Relaxed structures: R-3m RbDyO2(10-14) on I-42d CuInS2(101)

4 cells of RbDyO2(10-14) on 3 of CuInS2(101), with [1-210] along [11-1]; the film is strained by −0.9% and −2.3% in the plane and +1.2% along its normal. The learned potential PET-MAD placed the film on the substrate, for up to three pairs of terminations. DFT then relaxed up to 6 Å on each side of the interface, with the rest of the substrate held and the rest of the film rigid, and the same atoms of each slab alone.

The interface (30 Cu, 32 Dy, 30 In, 64 O, 32 Rb and 60 S atoms), relaxed in r2SCAN+rVV10:
248
Lattice="-2.7485 6.1944 0 -13.7427 -6.1944 0 0 0 60.48" pbc="T T F"
S -12.278 -4.136 7.728
S -9.529 2.058 7.728
S -4.032 2.058 7.728
Cu -13.749 -5.532 8.365
Cu -11 0.662 8.365
Cu -5.503 0.662 8.365
Cu -13.433 -2.775 9.016
Cu -7.936 -2.775 9.016
Cu -5.187 3.42 9.016
S -12.501 -0.626 9.195
S -7.004 -0.626 9.195
S -1.507 -0.626 9.195
In -11.098 -4.754 9.776
In -8.35 1.441 9.776
In -2.853 1.441 9.776
S -15.016 -2.957 10.56
S -9.519 -2.957 10.56
S -6.77 3.237 10.56
In -10.993 -1.04 11.145
In -5.496 -1.04 11.145
In -2.747 5.154 11.145
S -12.349 -5.336 11.884
S -9.6 0.859 11.884
S -4.103 0.859 11.884
Cu -13.73 -3.565 12.367
Cu -8.233 -3.566 12.367
Cu -5.484 2.629 12.367
S -12.528 -1.709 12.978
S -7.031 -1.709 12.978
S -4.282 4.486 12.978
Cu -13.743 0.145 13.594
Cu -8.246 0.145 13.594
Cu -2.749 0.145 13.594
S -9.62 -4.267 14.067
S -6.871 1.927 14.067
S -1.374 1.927 14.067
In -10.994 -2.343 14.826
In -5.497 -2.343 14.826
In -2.749 3.852 14.826
S -14.957 -0.489 15.441
S -9.46 -0.489 15.441
S -3.963 -0.489 15.441
In -13.743 -4.83 16.057
In -10.994 1.364 16.057
In -5.497 1.364 16.057
S -12.368 -2.906 16.816
S -6.871 -2.906 16.816
S -4.123 3.289 16.816
Cu -13.743 -1.123 17.289
Cu -8.246 -1.123 17.289
Cu -2.748 -1.123 17.289
S -12.528 0.73 17.905
S -7.031 0.73 17.905
S -1.534 0.73 17.905
Cu -10.994 -3.611 18.52
Cu -8.246 2.584 18.52
Cu -2.749 2.584 18.52
S -15.117 -1.828 18.993
S -9.62 -1.828 18.993
S -4.123 -1.828 18.993
In -13.743 -6.098 19.752
In -10.994 0.097 19.752
In -5.497 0.096 19.752
S -12.209 -4.244 20.368
S -9.46 1.95 20.368
S -3.963 1.95 20.368
In -13.743 -2.391 20.983
In -8.246 -2.391 20.983
In -5.497 3.803 20.983
S -12.368 -0.467 21.742
S -6.871 -0.467 21.742
S -1.374 -0.467 21.742
Cu -10.994 -4.878 22.215
Cu -8.246 1.316 22.215
Cu -2.749 1.316 22.215
S -9.78 -3.025 22.831
S -7.031 3.17 22.831
S -1.534 3.17 22.831
Cu -10.994 -1.171 23.447
Cu -5.497 -1.171 23.447
Cu -2.749 5.023 23.447
S -15.117 0.611 23.919
S -9.62 0.611 23.919
S -4.123 0.611 23.919
In -13.743 -3.659 24.678
In -8.246 -3.659 24.678
In -5.497 2.536 24.678
S -12.209 -1.805 25.294
S -6.712 -1.805 25.294
S -3.963 4.389 25.294
In -13.743 0.048 25.91
In -8.246 0.048 25.91
In -2.749 0.048 25.91
S -9.668 -4.202 26.641
S -6.856 1.957 26.664
S -1.363 1.968 26.693
Cu -5.478 -2.437 27.134
Cu -11.057 -2.451 27.215
Cu -2.713 3.811 27.214
S -9.805 -0.575 27.708
S -4.263 -0.591 27.744
S -15.223 -0.533 27.824
Cu -11.155 1.18 28.37
Cu -5.58 1.175 28.428
Cu -13.769 -4.872 28.512
S -9.719 2.971 28.674
S -4.248 3.04 28.781
S -12.373 -3.1 28.986
In -8.221 -1.238 29.517
In -2.754 -1.143 29.654
In -13.565 -1.013 29.711
In -2.101 2.739 29.894
In -7.823 2.562 30.127
S -6.63 0.495 30.335
S -1.156 0.549 30.41
S -12.183 0.839 30.358
In -11.044 -3.579 31.13
S -4.313 -1.776 31.428
S -9.597 -1.635 31.395
S -15.028 -1.876 31.517
O -11.627 -3.862 33.05
Rb -10.902 2.016 33.432
Rb -4.274 5.026 33.616
Rb -2.918 1.908 33.706
O -12.671 -0.595 34.069
O -5.635 2.533 34.148
Dy -13.355 -2.691 34.183
O -4.259 -0.513 34.201
Dy -14.667 0.315 34.226
Rb -9.739 -1.033 34.302
Dy -6.261 0.425 34.335
Dy -7.585 3.547 34.37
O -13.951 -4.876 34.497
O -15.335 -1.768 34.499
O -6.971 -1.766 34.508
O -8.368 1.37 34.484
O -13.228 -2.731 36.384
O -14.624 0.418 36.408
O -6.397 0.377 36.523
O -7.745 3.47 36.559
Dy -13.985 -4.893 36.742
Rb -11.891 -0.205 36.73
Rb -10.438 -3.322 36.776
Dy -15.345 -1.794 36.792
Dy -7.077 -1.798 36.776
Rb -3.568 -0.196 36.785
Dy -8.467 1.315 36.782
Rb -4.935 2.893 36.757
O -9.134 -0.854 37.059
O -10.516 2.249 37.065
O -2.231 2.283 37.07
O -3.593 5.355 37.073
O -13.97 -4.893 39.096
O -15.344 -1.796 39.096
O -7.098 -1.796 39.096
O -8.473 1.301 39.096
Rb -12.597 -2.406 39.364
Dy -9.159 -0.859 39.364
Rb -13.971 0.691 39.364
Rb -5.725 0.691 39.364
Dy -10.533 2.238 39.364
Dy -2.288 2.238 39.364
Rb -7.099 3.788 39.364
Dy -3.662 5.335 39.364
O -9.849 -3.019 39.632
O -11.223 0.078 39.632
O -2.978 0.078 39.632
O -4.352 3.175 39.632
O -9.21 -0.889 41.679
O -10.584 2.208 41.679
O -2.339 2.208 41.679
O -3.713 5.305 41.679
Rb -13.334 -4.597 41.948
Dy -9.897 -3.05 41.947
Rb -14.708 -1.499 41.948
Rb -6.463 -1.5 41.948
Dy -11.271 0.047 41.947
Dy -3.025 0.047 41.947
Rb -7.837 1.598 41.948
Dy -4.399 3.144 41.947
O -11.96 -2.113 42.215
O -13.335 0.985 42.215
O -5.089 0.985 42.215
O -6.464 4.082 42.215
O -9.947 -3.08 44.262
O -11.322 0.017 44.262
O -3.076 0.017 44.262
O -4.45 3.114 44.262
Dy -12.008 -2.143 44.531
Rb -8.574 -0.593 44.531
Dy -13.383 0.954 44.531
Dy -5.137 0.954 44.531
Rb -9.949 2.504 44.531
Rb -1.703 2.504 44.531
Dy -6.511 4.051 44.531
Rb -3.077 5.601 44.531
O -12.698 -4.303 44.798
O -14.072 -1.206 44.798
O -5.827 -1.206 44.798
O -7.201 1.891 44.798
O -12.059 -2.174 46.845
O -13.433 0.924 46.845
O -5.188 0.924 46.845
O -6.562 4.021 46.845
Dy -12.746 -4.334 47.114
Rb -9.312 -2.784 47.114
Dy -14.12 -1.237 47.114
Dy -5.874 -1.237 47.114
Rb -10.686 0.313 47.114
Rb -2.44 0.313 47.114
Dy -7.249 1.86 47.114
Rb -3.815 3.411 47.114
O -14.81 -3.397 47.382
O -16.184 -0.3 47.382
O -7.938 -0.3 47.382
O -9.313 2.798 47.382
O -12.785 -4.351 49.416
O -14.159 -1.254 49.416
O -5.914 -1.254 49.416
O -7.288 1.843 49.416
Dy -14.803 -3.397 49.726
Rb -11.462 -1.893 49.736
Dy -16.177 -0.3 49.726
Dy -7.931 -0.3 49.726
Rb -12.836 1.204 49.736
Rb -4.59 1.204 49.736
Dy -9.306 2.798 49.726
Rb -5.964 4.301 49.736
O -8.653 -2.477 49.956
O -10.028 0.621 49.956
O -1.782 0.621 49.956
O -3.156 3.718 49.956
O -14.917 -3.451 52.021
O -16.291 -0.354 52.021
O -8.045 -0.354 52.021
O -9.42 2.743 52.021
Dy -8.793 -2.541 52.139
Dy -10.167 0.556 52.139
Dy -1.921 0.556 52.139
Dy -3.296 3.653 52.139
O -10.76 -1.564 52.42
O -12.135 1.534 52.42
O -3.889 1.534 52.42
O -5.263 4.631 52.42
Rb -12.182 -4.072 52.743
Rb -13.557 -0.975 52.743
Rb -5.311 -0.975 52.743
Rb -6.685 2.122 52.743

The strained slab of R-3m RbDyO2(10-14) alone (32 Dy, 64 O and 32 Rb atoms), relaxed in r2SCAN+rVV10:
128
Lattice="-2.7485 6.1944 0 -13.7427 -6.1944 0 0 0 33.6" pbc="T T F"
Rb -9.647 -1.101 7.398
Rb -11.022 1.997 7.379
Rb -2.777 1.996 7.386
Rb -4.15 5.094 7.391
O -11.081 -3.616 7.658
O -12.456 -0.519 7.657
O -4.21 -0.519 7.657
O -5.584 2.578 7.658
Dy -13.052 -2.638 7.943
Dy -14.426 0.459 7.943
Dy -6.181 0.459 7.943
Dy -7.555 3.557 7.943
O -13.789 -4.821 8.046
O -15.164 -1.724 8.046
O -6.918 -1.724 8.046
O -8.292 1.374 8.046
O -13.187 -2.699 10.105
O -14.562 0.398 10.106
O -6.316 0.398 10.105
O -7.69 3.495 10.105
Dy -13.916 -4.879 10.341
Rb -10.388 -3.287 10.349
Dy -15.29 -1.782 10.341
Dy -7.045 -1.782 10.341
Rb -11.762 -0.187 10.348
Rb -3.516 -0.189 10.348
Dy -8.419 1.316 10.341
Rb -4.891 2.909 10.349
O -9.062 -0.826 10.622
O -10.436 2.272 10.623
O -2.191 2.271 10.623
O -3.565 5.369 10.622
O -13.916 -4.88 12.666
O -15.291 -1.783 12.666
O -7.045 -1.783 12.666
O -8.419 1.314 12.666
Rb -12.543 -2.393 12.935
Dy -9.106 -0.847 12.935
Rb -13.918 0.704 12.935
Rb -5.672 0.704 12.935
Dy -10.48 2.251 12.935
Dy -2.235 2.25 12.935
Rb -7.046 3.801 12.935
Dy -3.609 5.348 12.935
O -9.796 -3.006 13.202
O -11.17 0.091 13.202
O -2.924 0.091 13.202
O -4.298 3.188 13.202
O -9.157 -0.877 15.249
O -10.531 2.22 15.249
O -2.285 2.22 15.249
O -3.66 5.318 15.249
Rb -13.281 -4.584 15.518
Dy -9.843 -3.037 15.518
Rb -14.655 -1.487 15.518
Rb -6.409 -1.487 15.518
Dy -11.218 0.06 15.518
Dy -2.972 0.06 15.518
Rb -7.784 1.61 15.518
Dy -4.346 3.157 15.518
O -11.907 -2.1 15.785
O -13.282 0.997 15.785
O -5.036 0.997 15.785
O -6.41 4.094 15.785
O -9.894 -3.067 17.832
O -11.268 0.03 17.832
O -3.023 0.03 17.832
O -4.397 3.127 17.832
Dy -11.955 -2.131 18.101
Rb -8.521 -0.581 18.101
Dy -13.329 0.966 18.101
Dy -5.084 0.966 18.101
Rb -9.895 2.517 18.101
Rb -1.65 2.517 18.101
Dy -6.458 4.064 18.101
Rb -3.024 5.614 18.101
O -12.645 -4.291 18.369
O -14.019 -1.193 18.369
O -5.773 -1.194 18.369
O -7.148 1.904 18.369
O -12.006 -2.161 20.416
O -13.38 0.936 20.416
O -5.135 0.936 20.416
O -6.509 4.033 20.416
Dy -12.693 -4.322 20.684
Rb -9.258 -2.771 20.685
Dy -14.067 -1.224 20.684
Dy -5.821 -1.224 20.684
Rb -10.633 0.326 20.685
Rb -2.387 0.326 20.685
Dy -7.195 1.873 20.684
Rb -3.761 3.423 20.685
O -14.757 -3.384 20.952
O -16.131 -0.287 20.952
O -7.885 -0.287 20.952
O -9.259 2.81 20.952
O -12.732 -4.338 22.986
O -14.106 -1.241 22.986
O -5.861 -1.241 22.986
O -7.235 1.856 22.986
Dy -14.75 -3.384 23.296
Rb -11.408 -1.881 23.306
Dy -16.124 -0.287 23.296
Dy -7.878 -0.287 23.296
Rb -12.783 1.217 23.306
Rb -4.537 1.217 23.306
Dy -9.252 2.81 23.296
Rb -5.911 4.314 23.306
O -8.6 -2.464 23.526
O -9.974 0.633 23.526
O -1.729 0.633 23.526
O -3.103 3.73 23.526
O -14.863 -3.439 25.592
O -16.238 -0.342 25.592
O -7.992 -0.342 25.592
O -9.366 2.756 25.592
Dy -8.74 -2.528 25.709
Dy -10.114 0.569 25.709
Dy -1.868 0.569 25.709
Dy -3.243 3.666 25.709
O -10.707 -1.551 25.99
O -12.081 1.546 25.99
O -3.836 1.546 25.99
O -5.21 4.643 25.99
Rb -12.129 -4.059 26.313
Rb -13.503 -0.962 26.313
Rb -5.258 -0.962 26.313
Rb -6.632 2.135 26.313

The interface (30 Cu, 32 Dy, 30 In, 64 O, 32 Rb and 60 S atoms), relaxed in r2SCAN+rVV10:
248
Lattice="-2.7485 6.1944 0 -13.7427 -6.1944 0 0 0 60.48" pbc="T T F"
S -12.39 -0.529 7.645
S -6.893 -0.529 7.645
S -1.396 -0.528 7.645
S -14.881 -2.906 8.845
S -9.383 -2.906 8.845
S -6.635 3.288 8.845
In -13.353 1.217 8.929
In -7.856 1.217 8.929
In -2.358 1.217 8.929
In -10.977 -1.175 9.51
In -5.48 -1.175 9.51
In -2.731 5.019 9.51
S -12.477 -5.368 10.427
S -9.729 0.827 10.427
S -4.232 0.827 10.427
Cu -13.845 -3.522 10.785
Cu -8.348 -3.522 10.785
Cu -5.6 2.672 10.785
S -12.506 -1.733 11.429
S -7.009 -1.733 11.429
S -4.26 4.461 11.429
Cu -13.725 0.115 12.031
Cu -8.227 0.115 12.031
Cu -2.73 0.115 12.031
S -9.634 -4.272 12.541
S -6.885 1.922 12.541
S -1.388 1.922 12.541
In -10.994 -2.343 13.289
In -5.497 -2.343 13.289
In -2.749 3.852 13.289
S -14.957 -0.489 13.904
S -9.46 -0.489 13.904
S -3.963 -0.489 13.904
In -13.743 -4.83 14.52
In -10.994 1.364 14.52
In -5.497 1.364 14.52
S -12.368 -2.906 15.279
S -6.871 -2.906 15.279
S -4.123 3.289 15.279
Cu -13.743 -1.123 15.752
Cu -8.246 -1.123 15.752
Cu -2.748 -1.123 15.752
S -12.528 0.73 16.368
S -7.031 0.73 16.368
S -1.534 0.73 16.368
Cu -10.994 -3.611 16.983
Cu -8.246 2.584 16.983
Cu -2.749 2.584 16.983
S -15.117 -1.828 17.456
S -9.62 -1.828 17.456
S -4.123 -1.828 17.456
In -13.743 -6.098 18.215
In -10.994 0.097 18.215
In -5.497 0.096 18.215
S -12.209 -4.244 18.831
S -9.46 1.95 18.831
S -3.963 1.95 18.831
In -13.743 -2.391 19.447
In -8.246 -2.391 19.447
In -5.497 3.803 19.447
S -12.368 -0.467 20.205
S -6.871 -0.467 20.205
S -1.374 -0.467 20.205
Cu -10.994 -4.878 20.678
Cu -8.246 1.316 20.678
Cu -2.749 1.316 20.678
S -9.78 -3.025 21.294
S -7.031 3.17 21.294
S -1.534 3.17 21.294
Cu -10.994 -1.171 21.91
Cu -5.497 -1.171 21.91
Cu -2.749 5.023 21.91
S -15.117 0.611 22.383
S -9.62 0.611 22.383
S -4.123 0.611 22.383
In -13.743 -3.659 23.141
In -8.246 -3.659 23.141
In -5.497 2.536 23.141
S -12.209 -1.805 23.757
S -6.712 -1.805 23.757
S -3.963 4.389 23.757
In -13.743 0.048 24.373
In -8.246 0.048 24.373
In -2.749 0.048 24.373
S -9.62 -4.222 25.132
S -6.871 1.973 25.132
S -1.374 1.973 25.132
Cu -10.994 -2.439 25.604
Cu -5.497 -2.439 25.604
Cu -2.749 3.755 25.604
S -15.277 -0.586 26.22
S -9.78 -0.586 26.22
S -4.282 -0.586 26.22
Cu -13.743 -4.927 26.826
Cu -10.975 1.285 26.82
Cu -5.478 1.285 26.84
S -12.394 -3.126 27.265
S -4.071 3.037 27.33
S -9.61 3.06 27.324
In -5.474 4.958 28.039
In -8.283 -1.254 28.077
In -13.758 -1.232 28.09
S -12.29 0.705 28.61
S -6.801 0.681 28.636
S -1.176 0.588 28.684
In -2.642 2.499 29.337
In -11.206 -3.74 29.359
In -8.353 2.491 29.412
S -9.799 -1.709 30.034
S -4.257 -1.651 30.024
Cu -10.725 0.403 30.118
Cu -5.182 0.519 30.11
S -14.968 -1.836 30.202
Cu -16.056 0.12 30.15
Cu -5.444 3.259 30.715
Cu -8.333 -2.971 30.938
S -12.402 -4.429 31.316
S -3.947 1.878 31.323
S -9.599 1.781 31.405
Cu -13.924 -2.857 31.932
Rb -12.622 0 33.519
O -14.131 -2.683 33.783
Rb -4.413 -0.224 33.814
Rb -5.784 2.896 34.035
Rb -11.2 -3.175 34.068
O -15.469 0.401 34.23
O -7.193 0.43 34.174
O -8.565 3.543 34.227
Dy -7.789 -1.683 34.419
Dy -0.97 1.336 34.389
Dy -9.163 1.415 34.391
Dy -2.369 4.499 34.38
O -9.913 -0.763 34.545
O -11.291 2.334 34.539
O -4.41 5.412 34.516
O -3.014 2.316 34.593
O -7.93 -1.745 36.593
O -9.305 1.352 36.594
O -1.035 1.356 36.554
O -2.412 4.44 36.552
Rb -13.345 -2.296 36.723
Dy -10.019 -0.811 36.822
Rb -6.502 0.75 36.828
Rb -14.742 0.754 36.835
Dy -11.394 2.265 36.82
Dy -3.14 2.265 36.831
Dy -4.52 5.363 36.847
Rb -7.892 3.852 36.852
O -10.68 -2.968 37.103
O -12.049 0.124 37.127
O -3.776 0.121 37.119
O -5.159 3.232 37.109
O -10.023 -0.831 39.148
O -11.398 2.266 39.148
O -3.152 2.266 39.148
O -4.526 5.364 39.148
Rb -14.147 -4.538 39.417
Dy -10.71 -2.991 39.417
Rb -15.522 -1.441 39.417
Rb -7.276 -1.441 39.417
Dy -12.084 0.106 39.417
Dy -3.839 0.106 39.417
Rb -8.65 1.656 39.417
Dy -5.213 3.203 39.417
O -12.774 -2.054 39.684
O -14.148 1.043 39.684
O -5.902 1.043 39.684
O -7.277 4.14 39.684
O -10.761 -3.021 41.732
O -12.135 0.076 41.732
O -3.889 0.076 41.732
O -5.264 3.173 41.732
Dy -12.822 -2.085 42
Rb -9.387 -0.534 42.001
Dy -14.196 1.012 42
Dy -5.95 1.012 42
Rb -10.762 2.563 42.001
Rb -2.516 2.563 42.001
Dy -7.324 4.109 42
Rb -3.891 5.66 42.001
O -13.511 -4.245 42.268
O -14.886 -1.147 42.268
O -6.64 -1.148 42.268
O -8.014 1.95 42.268
O -12.872 -2.115 44.315
O -14.247 0.982 44.315
O -6.001 0.982 44.315
O -7.375 4.079 44.315
Dy -13.559 -4.276 44.584
Rb -10.125 -2.725 44.584
Dy -14.933 -1.178 44.584
Dy -6.688 -1.178 44.584
Rb -11.499 0.372 44.584
Rb -3.254 0.372 44.584
Dy -8.062 1.919 44.584
Rb -4.628 3.469 44.584
O -8.752 -0.241 44.851
O -10.126 2.856 44.851
O -1.88 2.856 44.851
O -3.255 5.953 44.851
O -13.61 -4.306 46.898
O -14.984 -1.209 46.898
O -6.738 -1.208 46.898
O -8.113 1.889 46.898
Rb -12.237 -1.819 47.167
Dy -8.799 -0.272 47.167
Rb -13.611 1.278 47.167
Rb -5.365 1.279 47.167
Dy -10.174 2.825 47.167
Dy -1.928 2.825 47.167
Rb -6.74 4.376 47.167
Dy -3.302 5.923 47.167
O -9.489 -2.432 47.434
O -10.863 0.666 47.434
O -2.618 0.665 47.434
O -3.992 3.763 47.434
O -8.839 -0.289 49.469
O -10.213 2.808 49.469
O -1.967 2.808 49.469
O -3.342 5.906 49.469
Rb -13.012 -4.025 49.789
Dy -9.482 -2.432 49.779
Rb -14.386 -0.928 49.789
Rb -6.141 -0.928 49.789
Dy -10.856 0.665 49.779
Dy -2.611 0.666 49.779
Rb -7.515 2.169 49.789
Dy -3.985 3.763 49.779
O -11.578 -1.511 50.008
O -12.953 1.586 50.008
O -4.707 1.586 50.008
O -6.081 4.683 50.008
O -9.596 -2.486 52.074
O -10.97 0.611 52.074
O -2.725 0.611 52.074
O -4.099 3.708 52.074
Dy -11.718 -1.576 52.192
Dy -13.092 1.521 52.192
Dy -4.846 1.521 52.192
Dy -6.221 4.619 52.192
O -12.311 -3.696 52.473
O -13.685 -0.599 52.473
O -5.44 -0.598 52.473
O -6.814 2.499 52.473
Rb -15.107 -3.107 52.796
Rb -16.482 -0.01 52.796
Rb -8.236 -0.01 52.796
Rb -9.61 3.087 52.796
